Relaxed structures: CsAuZnSe2

Shear strain was applied to CsAuZnSe2 between [001] and [100]. The strain is the decrease of the right angle between them, in hundredths of a radian. Indices refer to the conventional cell of the ordered crystal (Cmme). Only the atoms relaxed in the strained cells.

CsAuZnSe2 (Cmme), relaxed in AM05 (VASP):
{"group": "Cmme", "cell": {"a": 6.306, "b": 13.754, "c": 6.719}, "sites": [["Au", "4d", 0, 0, 0.5], ["Cs", "4g", 0, 0.25, 0.7378], ["Se", "8m", 0, 0.0995, 0.2013], ["Zn", "4a", 0.25, 0, 0]]}

CsAuZnSe2 (Cmme), +1.12% shear strain between [001] and [100], relaxed in r2SCAN (our DFT code):
{"group": "C2/m", "cell": {"a": 6.335, "b": 13.819, "c": 6.69, "beta": 90.64}, "sites": [["Au", "4f", 0.25, 0.25, 0.5], ["Cs", "4i", 0.2483, 0, 0.7311], ["Se", "8j", 0.2482, 0.3506, 0.8003], ["Zn", "4g", 0, 0.25, 0]]}

CsAuZnSe2 (Cmme), +1.12% shear strain between [001] and [100], relaxed in PBEsol (our DFT code):
{"group": "C2/m", "cell": {"a": 6.219, "b": 13.492, "c": 6.67, "beta": 90.64}, "sites": [["Au", "4f", 0.25, 0.25, 0.5], ["Cs", "4i", 0.2482, 0, 0.7344], ["Se", "8j", 0.248, 0.3531, 0.7988], ["Zn", "4g", 0, 0.2499, 0]]}

CsAuZnSe2 (Cmme), +1.12% shear strain between [001] and [100], relaxed in AM05 (VASP):
{"group": "C2/m", "cell": {"a": 6.306, "b": 13.752, "c": 6.719, "beta": 90.64}, "sites": [["Au", "4f", 0.25, 0.25, 0.5], ["Cs", "4i", 0.2488, 0, 0.7378], ["Se", "8j", 0.2479, 0.3495, 0.7987], ["Zn", "4g", 0, 0.2499, 0]]}

CsAuZnSe2 (Cmme), +2.25% shear strain between [001] and [100], relaxed in r2SCAN (our DFT code):
{"group": "C2/m", "cell": {"a": 6.335, "b": 13.819, "c": 6.69, "beta": 91.29}, "sites": [["Au", "4f", 0.25, 0.25, 0.5], ["Cs", "4i", 0.247, 0, 0.7311], ["Se", "8j", 0.2461, 0.3506, 0.8003], ["Zn", "4g", 0, 0.2499, 0]]}

CsAuZnSe2 (Cmme), +2.25% shear strain between [001] and [100], relaxed in PBEsol (our DFT code):
{"group": "C2/m", "cell": {"a": 6.219, "b": 13.492, "c": 6.67, "beta": 91.29}, "sites": [["Au", "4f", 0.25, 0.25, 0.5], ["Cs", "4i", 0.2464, 0, 0.7346], ["Se", "8j", 0.2459, 0.3531, 0.7987], ["Zn", "4g", 0, 0.2499, 0]]}

CsAuZnSe2 (Cmme), +2.25% shear strain between [001] and [100], relaxed in AM05 (VASP):
{"group": "C2/m", "cell": {"a": 6.306, "b": 13.752, "c": 6.719, "beta": 91.29}, "sites": [["Au", "4f", 0.25, 0.25, 0.5], ["Cs", "4i", 0.2472, 0, 0.7378], ["Se", "8j", 0.246, 0.3495, 0.7986], ["Zn", "4g", 0, 0.2498, 0]]}

CsAuZnSe2 (Cmme), +3.38% shear strain between [001] and [100], relaxed in r2SCAN (our DFT code):
{"group": "C2/m", "cell": {"a": 6.336, "b": 13.819, "c": 6.691, "beta": 91.94}, "sites": [["Au", "4f", 0.25, 0.25, 0.5], ["Cs", "4i", 0.2454, 0, 0.7313], ["Se", "8j", 0.2441, 0.3506, 0.8002], ["Zn", "4g", 0, 0.2498, 0]]}

CsAuZnSe2 (Cmme), +3.38% shear strain between [001] and [100], relaxed in PBEsol (our DFT code):
{"group": "C2/m", "cell": {"a": 6.22, "b": 13.492, "c": 6.67, "beta": 91.94}, "sites": [["Au", "4f", 0.25, 0.25, 0.5], ["Cs", "4i", 0.2446, 0, 0.7347], ["Se", "8j", 0.2438, 0.3531, 0.7987], ["Zn", "4g", 0, 0.2498, 0]]}

CsAuZnSe2 (Cmme), +3.38% shear strain between [001] and [100], relaxed in AM05 (VASP):
{"group": "C2/m", "cell": {"a": 6.306, "b": 13.752, "c": 6.72, "beta": 91.94}, "sites": [["Au", "4f", 0.25, 0.25, 0.5], ["Cs", "4i", 0.2455, 0, 0.7382], ["Se", "8j", 0.2439, 0.3495, 0.7985], ["Zn", "4g", 0, 0.2497, 0]]}
